Relaxed structures from a DFT study of rutile TiO2 with 1 Mg for Ti and 1 O vacancy in 8 formula units; lowest arrangement found, (101) film clamped to the lattice of IrO2

They can include metastable forms, forms that only their symmetry keeps from distorting, and reference structures, such as a clean host or a free molecule. Many lattices were held, and may come from another functional. Learned potentials proposed many of the starting structures, and made any amorphous part.

A crystal, started in the rutile structure (1 Mg, 15 O and 7 Ti atoms), relaxed in PBEsol while clamped as a (101) film:
23
Lattice="4.6998 4.5276 -0.1638 4.5739 -4.4175 -0.1706 -4.9702 -0.0438 -5.8011" pbc="T T T"
Ti 2.115 2.215 -4.851
O 3.522 0.843 -4.755
O 0.67 3.532 -4.651
O 0.596 -0.936 -4.611
Mg 2.003 -2.306 -4.529
O -1.074 0.847 -4.528
O 3.042 3.091 -3.254
Ti 4.425 -0.037 -3.23
O 1.256 1.231 -3.218
O 3.065 -1.336 -3.074
Ti -0.279 -0.125 -3.132
O 1.191 -3.253 -2.994
Ti 2.133 2.073 -1.957
Ti 2.157 -2.323 -1.773
O 5.462 -0.922 -1.776
O 3.684 0.951 -1.697
O 3.624 -3.652 -1.645
O 0.755 -0.971 -1.563
O 6.106 1.318 -0.306
O 3.197 -1.342 -0.222
Ti 4.664 -0.011 -0.214
O 1.599 1.411 -0.211
Ti 0.311 0.19 -0.127

A crystal, started in the rutile structure (1 Mg, 15 O and 7 Ti atoms), relaxed in r2SCAN+rVV10 while clamped as a (101) film:
23
Lattice="4.6853 4.5251 -0.166 4.5704 -4.4225 -0.1703 -4.939 -0.0417 -5.8132" pbc="T T T"
Ti 2.126 2.209 -4.857
O 3.524 0.834 -4.771
O 0.675 3.525 -4.662
O 0.62 -0.937 -4.621
Mg 2.022 -2.308 -4.541
O -1.058 0.847 -4.538
O 3.048 3.087 -3.265
Ti 4.437 -0.051 -3.233
O 1.266 1.235 -3.214
O 3.066 -1.34 -3.086
Ti -0.242 -0.148 -3.139
O 1.2 -3.247 -3.018
Ti 2.137 2.081 -1.95
Ti 2.169 -2.334 -1.779
O 5.463 -0.922 -1.782
O 3.621 -3.659 -1.652
O 3.684 0.95 -1.7
O 0.757 -0.973 -1.568
O 6.088 1.317 -0.313
O 3.189 -1.347 -0.222
Ti 4.639 0.005 -0.207
O 1.592 1.409 -0.207
Ti 0.301 0.19 -0.124

A crystal, started in the rutile structure (1 Mg, 15 O and 7 Ti atoms), relaxed in LDA while clamped as a (101) film:
23
Lattice="4.6581 4.4931 -0.1761 4.5412 -4.3863 -0.1802 -4.9225 -0.046 -5.7413" pbc="T T T"
Ti 2.102 2.192 -4.811
O 3.499 0.838 -4.73
O 0.596 -0.939 -4.575
O 0.661 3.495 -4.615
Mg 1.999 -2.291 -4.495
O -1.061 0.841 -4.486
Ti 4.407 -0.038 -3.219
O 1.249 1.216 -3.2
O 3.015 3.066 -3.237
O 3.041 -1.323 -3.058
Ti -0.251 -0.143 -3.105
O 1.185 -3.234 -2.978
Ti 2.114 2.061 -1.941
Ti 2.16 -2.307 -1.76
O 5.419 -0.92 -1.775
O 3.657 0.945 -1.691
O 3.601 -3.623 -1.64
O 0.749 -0.968 -1.556
O 6.053 1.305 -0.323
O 3.165 -1.328 -0.234
Ti 4.61 0.005 -0.226
O 1.59 1.397 -0.209
Ti 0.305 0.188 -0.126
